Relaxed point defects in Zr4N5 (C2/m)

Each is one defect in a periodic cell, named by the atoms that it adds and removes. Nearby atoms may have rearranged, and its site needn't be the most stable one. Unless it was free, the lattice is the bulk crystal's, which may come from another functional.

O in place of one N atom (N39OZr32), relaxed in r2SCAN:
72
Lattice="4.3494 -6.4473 -6.8577 -4.3494 -6.4473 6.8577 -2.0812 0 -13.6817" pbc="T T T"
N 0.88 -6.447 -14.992
Zr -0.661 -8.053 -14.478
Zr -0.661 -4.842 -14.478
Zr 1.888 -6.447 -12.906
N 0.36 -8.061 -12.397
N 0.36 -4.833 -12.397
Zr -0.963 -9.671 -11.513
Zr -0.955 -6.447 -11.513
Zr -0.963 -3.223 -11.513
N -2.373 -11.295 -11.092
N -2.381 -8.058 -11.1
N 3.004 -6.447 -11.114
N -2.381 -4.837 -11.1
N -2.373 -1.6 -11.092
N -0.735 -9.686 -9.422
N -0.729 -6.447 -9.422
N -0.735 -3.208 -9.422
Zr -2.2 -11.25 -8.997
Zr -2.153 -8.053 -9.011
Zr 3.241 -6.447 -9.024
Zr -2.153 -4.841 -9.011
Zr -2.2 -1.645 -8.997
N -3.477 -9.679 -8.149
N 1.914 -8.057 -8.136
N -3.476 -6.447 -8.132
N 1.914 -4.838 -8.136
N -3.477 -3.215 -8.149
Zr 0.38 -9.674 -7.639
Zr -4.995 -8.066 -7.63
Zr 0.393 -6.447 -7.641
Zr -4.995 -4.828 -7.63
Zr 0.38 -3.22 -7.639
N -1.047 -11.287 -6.862
N -1.047 -1.607 -6.862
N -1.039 -8.06 -6.842
N -6.409 -6.447 -6.792
N -1.039 -4.835 -6.842
Zr 2.915 -8.064 -6.055
Zr 2.915 -4.83 -6.055
Zr -2.464 -9.673 -6.034
Zr -2.461 -6.447 -6.042
Zr -2.464 -3.221 -6.034
N 1.403 -9.673 -5.549
N -3.992 -8.057 -5.537
N 1.398 -6.447 -5.549
N -3.992 -4.838 -5.537
N 1.403 -3.221 -5.549
Zr 0.072 -11.276 -4.663
Zr 0.079 -8.057 -4.669
Zr -5.334 -6.447 -4.721
Zr 0.079 -4.837 -4.669
Zr 0.072 -1.619 -4.663
N -1.347 -9.674 -4.26
N -1.347 -6.447 -4.26
N -1.347 -3.221 -4.26
N 0.304 -11.283 -2.581
N 0.3 -8.059 -2.579
O -5.079 -6.447 -2.57
N 0.3 -4.835 -2.579
N 0.304 -1.612 -2.581
Zr -1.118 -9.67 -2.161
Zr -1.118 -6.447 -2.169
Zr -1.118 -3.224 -2.161
N -2.451 -8.05 -1.291
N -2.451 -4.844 -1.291
Zr -3.931 -6.447 -0.734
N -0.008 -9.671 0
N -0.004 -6.447 0.006
N -0.008 -3.224 0
Zr -1.418 -8.067 0.8
Zr -1.418 -4.828 0.8
N -2.966 -6.447 1.268
